Relaxed surfaces of BaZnOTe (Cmcm)

Miller indices refer to the conventional cell with roughly a = 4.2 Å, b = 14.0 Å, c = 6.5 Å. A slab's termination, or an adsorbate's site, needn't be the most stable one. Unless it was free, the lattice is the bulk crystal's, which may come from another functional.

A (010) slab (4 Ba, 4 O, 4 Te and 4 Zn atoms), relaxed in r2SCAN+rVV10:
16
Lattice="4.2419 0 0 0 6.2568 0 0 0 28.2374" pbc="T T F"
Te 0 4.693 7.852
Ba 0 1.564 9.438
Zn 2.121 4.693 9.363
O 2.121 0.026 10.625
O 2.121 3.103 10.625
Zn 2.121 1.564 11.892
Ba 0 4.693 11.871
Te 0 1.564 13.381
Te 2.121 4.693 14.856
Zn 0 4.693 16.345
Ba 2.121 1.564 16.366
O 0 3.154 17.613
O 0 6.231 17.613
Ba 2.121 4.693 18.8
Zn 0 1.564 18.875
Te 2.121 1.564 20.385
